Relaxed structures from a DFT study of an adlayer of EtCp on Ir(211)

They can include metastable forms and reference structures, such as a clean host or a free molecule. Learned potentials proposed many of the starting structures, and made any amorphous part.

A slab (C28H36Ir72), relaxed in rev-vdW-DF2 with the first 36 atoms held:
136
Lattice="10.5678 0 0 -2.1136 10.3543 0 0 0 27.5" pbc="T T F"
Ir 9.511 0.863 6
Ir 7.397 2.589 6
Ir 5.284 4.314 6
Ir 3.17 6.04 6
Ir 1.057 7.766 6
Ir -1.057 9.492 6
Ir 3.523 0 6.788
Ir 1.409 1.726 6.788
Ir -0.705 3.451 6.788
Ir 7.75 5.177 6.788
Ir 5.636 6.903 6.788
Ir 3.523 8.629 6.788
Ir 5.988 0.863 7.575
Ir 3.875 2.589 7.575
Ir 1.761 4.314 7.575
Ir -0.352 6.04 7.575
Ir 8.102 7.766 7.575
Ir 5.988 9.492 7.575
Ir 0 0 8.363
Ir 8.454 1.726 8.363
Ir 6.341 3.451 8.363
Ir 4.227 5.177 8.363
Ir 2.114 6.903 8.363
Ir 0 8.629 8.363
Ir 2.466 0.863 9.151
Ir 0.352 2.589 9.151
Ir 8.806 4.314 9.151
Ir 6.693 6.04 9.151
Ir 4.579 7.766 9.151
Ir 2.466 9.492 9.151
Ir 7.045 0 9.938
Ir 4.932 1.726 9.938
Ir 2.818 3.451 9.938
Ir 0.705 5.177 9.938
Ir -1.409 6.903 9.938
Ir 7.045 8.629 9.938
Ir 9.485 0.849 10.713
Ir 7.388 2.575 10.711
Ir 5.277 4.292 10.701
Ir 3.158 6.031 10.697
Ir 1.043 7.747 10.705
Ir -1.074 9.469 10.706
Ir 1.395 1.71 11.453
Ir 9.857 3.449 11.473
Ir 7.766 5.153 11.496
Ir 5.625 6.888 11.453
Ir 3.501 8.621 11.484
Ir 1.401 10.336 11.46
Ir 5.992 0.867 12.283
Ir 3.884 2.605 12.287
Ir 1.758 4.334 12.287
Ir 8.097 7.774 12.298
Ir 5.984 9.514 12.327
Ir -0.358 6.026 12.353
Ir -0.001 0.013 13.062
Ir 8.444 1.718 13.069
Ir 6.34 3.461 13.105
Ir 4.235 5.195 13.062
Ir 2.107 6.901 13.076
Ir 0.008 8.633 13.064
Ir 2.436 0.885 13.732
Ir 0.384 2.57 13.777
Ir 6.656 6.029 13.767
Ir 4.607 7.73 13.757
Ir 8.766 4.304 13.936
Ir 2.39 9.473 13.856
Ir 4.856 1.692 14.551
Ir 2.85 3.48 14.559
Ir -1.416 6.963 14.592
Ir 6.997 8.6 14.621
Ir 4.836 10.258 14.605
Ir 0.676 5.12 14.77
H 8.135 2.012 15.621
H 2.519 6.817 15.647
C 8.92 2.771 15.669
H 4.424 5.088 15.717
C -0.222 2.42 15.79
C 2.327 9.622 16
H -0.691 10.244 15.956
C 8.665 4.107 16.117
H 0.048 1.446 16.194
C 3.452 4.829 16.181
C -1.319 9.391 16.215
C 4.134 0.701 16.316
H 6.608 3.689 16.314
C 2.469 5.938 16.299
C 3.775 9.478 16.329
C 0.412 3.61 16.389
H 6.946 5.392 16.42
C -0.85 8.048 16.384
H 1.658 8.858 16.407
C 7.844 9.44 16.448
C -0.563 4.642 16.55
H 9.428 0.01 16.639
C 5.358 1.379 16.649
H 0.18 7.785 16.611
H 4.145 8.497 16.617
H 3.151 1.033 16.655
C 7.32 4.41 16.745
C 8.564 7.228 16.667
C 7.362 8.093 16.741
C 6.448 0.384 16.758
H 1.306 3.524 17.003
H 5.419 2.304 17.218
H -0.441 5.395 17.324
H 8.603 6.349 17.292
C 3.471 4.215 17.492
C 2.036 5.971 17.639
H 5.985 6.685 17.603
H 5.441 8.341 17.717
H 7.943 1.545 17.788
H 4.073 3.356 17.772
C 6.332 7.715 17.78
C 7.41 0.587 17.904
H 6.061 10.166 17.934
H 1.345 6.699 18.071
C 7.323 4.312 18.277
C 2.614 4.896 18.36
H 7.638 3.317 18.62
H 6.314 4.507 18.675
H 8.006 5.041 18.74
C 6.9 7.841 19.204
C 6.67 0.565 19.252
H 5.912 1.36 19.32
H 7.806 7.234 19.341
H 7.168 8.885 19.429
H 4.042 9.955 19.393
H 3.066 2.503 19.811
C 2.324 4.556 19.795
H 1.26 4.268 19.888
H 6.157 7.513 19.948
H 7.377 0.7 20.084
H 4.266 3.711 20.32
C 3.199 3.443 20.368
H 2.432 5.468 20.407
H 2.948 3.246 21.42
